Relaxed surfaces of Ba3Mg4Si4 (Immm)

Miller indices refer to the conventional cell with roughly a = 16.2 Å, b = 7.6 Å, c = 4.6 Å. A slab's termination, or an adsorbate's site, needn't be the most stable one. Unless it was free, the lattice is the bulk crystal's, which may come from another functional.

A (011) slab (9 Ba, 12 Mg and 12 Si atoms), relaxed in r2SCAN:
33
Lattice="8.8862 0 0 -4.4431 7.8758 0 0 0 28.0578" pbc="T T F"
Ba -0.046 2.056 7.893
Mg 1.309 5.431 8.885
Mg 5.439 2.678 8.961
Si 6.437 0.159 9.267
Si -1.345 4.469 9.809
Si 2.975 3.438 9.873
Ba 3.135 0.027 9.966
Mg 4.88 5.424 10.208
Si 8.607 0.152 10.407
Mg 0.488 2.783 11.136
Ba 1.87 6.047 12.044
Ba 6.23 2.016 12.099
Mg -1.53 5.237 12.665
Mg 2.994 2.775 12.806
Si 3.813 0.021 13.312
Si 0.373 3.451 13.884
Ba 0.396 0 14.029
Si 4.863 4.425 14.173
Si 1.423 7.855 14.745
Mg 2.242 5.101 15.252
Mg 6.766 2.639 15.392
Ba 3.366 1.829 16.014
Ba -0.995 5.86 15.958
Mg 4.748 5.093 16.921
Si -3.371 7.724 17.65
Mg 0.356 2.452 17.85
Ba 2.1 7.849 18.092
Si 6.581 3.407 18.249
Si 2.261 4.438 18.185
Si -1.201 7.717 18.791
Mg -0.203 5.198 19.097
Mg 3.927 2.445 19.173
Ba 5.282 5.82 20.165

A (011) slab (9 Ba, 12 Mg and 12 Si atoms), relaxed in r2SCAN with the first 11 atoms held:
33
Lattice="8.8862 0 0 -4.4431 7.8758 0 0 0 27.2274" pbc="T T F"
Mg 3.003 2.685 11.986
Mg -1.44 5.191 11.986
Si 3.809 0 12.518
Ba 0.396 0 13.199
Si 0.396 3.421 13.199
Si 4.84 4.454 13.199
Si 5.87 0 13.879
Mg 6.676 2.685 14.411
Mg 2.233 5.191 14.411
Ba 3.491 1.91 15.242
Ba -0.952 5.966 15.242
Mg 5.851 2.691 8.098
Mg 1.408 5.185 8.098
Si 6.584 0 8.463
Ba 3.186 0 8.941
Si 3.212 3.355 9.209
Si -1.232 4.521 9.209
Si 8.613 0 9.617
Mg 0.573 2.58 9.698
Mg 5.016 5.296 9.698
Ba 6.269 1.994 11.198
Ba 1.826 5.882 11.198
Mg 0.344 2.74 16.047
Mg 4.787 5.136 16.047
Si 1.093 0 16.899
Ba 6.683 0 17.166
Si 6.737 3.444 17.328
Si 2.294 4.431 17.328
Si 3.235 0 18.129
Mg 4.326 2.536 18.379
Mg -0.117 5.339 18.379
Ba 0.967 2.155 19.371
Ba 5.41 5.721 19.371

A (101) slab (18 Ba, 24 Mg and 24 Si atoms), relaxed in r2SCAN:
66
Lattice="9.0426 0 0 -2.9613 13.5271 0 0 0 29.8266" pbc="T T F"
Ba 1.5 3.4 8.107
Ba 4.866 6.61 8.286
Ba -1.649 12.308 8.321
Si 4.368 2.106 9
Si -1.678 8.887 9.112
Mg 6.826 3.293 9.369
Mg -0.743 6.315 9.398
Mg 0.852 9.851 9.517
Mg 2.225 13.065 9.472
Si -0.17 1.376 10.003
Si 1.959 5.972 10.025
Si 4.875 12.764 10.24
Si 2.869 8.153 10.263
Mg 2.593 1.2 10.834
Mg 3.902 4.053 10.833
Mg -2.196 10.712 11.135
Mg 5.661 8.02 11.153
Si 0.245 12.072 11.454
Si 6.285 5.316 11.552
Ba 6.031 1.424 12.058
Ba 0.039 8.046 12.102
Ba 3.23 10.754 12.405
Ba 0.19 3.972 12.533
Ba 3.363 6.542 13.123
Ba -2.602 13.438 13.093
Si 6.189 9.408 13.625
Si 3.136 2.663 13.656
Mg -0.384 10.749 14.102
Mg 0.831 13.491 14.112
Mg 5.589 3.95 14.176
Mg 6.83 6.683 14.164
Si 7.563 2.023 14.925
Si 0.539 6.518 14.928
Si 1.566 8.797 14.898
Si 3.584 13.292 14.902
Mg 1.274 1.824 15.714
Mg 2.489 4.566 15.724
Mg 4.318 8.632 15.662
Mg 5.559 11.365 15.651
Si 4.958 5.907 16.202
Si -1.031 12.652 16.17
Ba 4.707 1.877 16.733
Ba -1.258 8.773 16.704
Ba 1.914 11.343 17.293
Ba 7.917 4.561 17.422
Ba 2.066 7.269 17.725
Ba 8.077 0.364 17.768
Si 4.862 9.999 18.275
Si 1.86 3.242 18.373
Mg 4.301 4.603 18.691
Mg 5.486 7.295 18.674
Mg 2.473 0.587 18.993
Mg -1.797 11.262 18.993
Si 6.272 2.551 19.587
Si -0.765 7.162 19.563
Si 5.236 0.412 19.823
Si 0.146 9.343 19.801
Mg 1.253 5.463 20.31
Mg -0.12 2.25 20.355
Mg 2.848 9 20.428
Mg 4.322 12.022 20.457
Si 3.783 6.428 20.715
Si -2.263 13.209 20.827
Ba 3.754 3.007 21.506
Ba 6.281 8.705 21.541
Ba 0.604 11.915 21.72
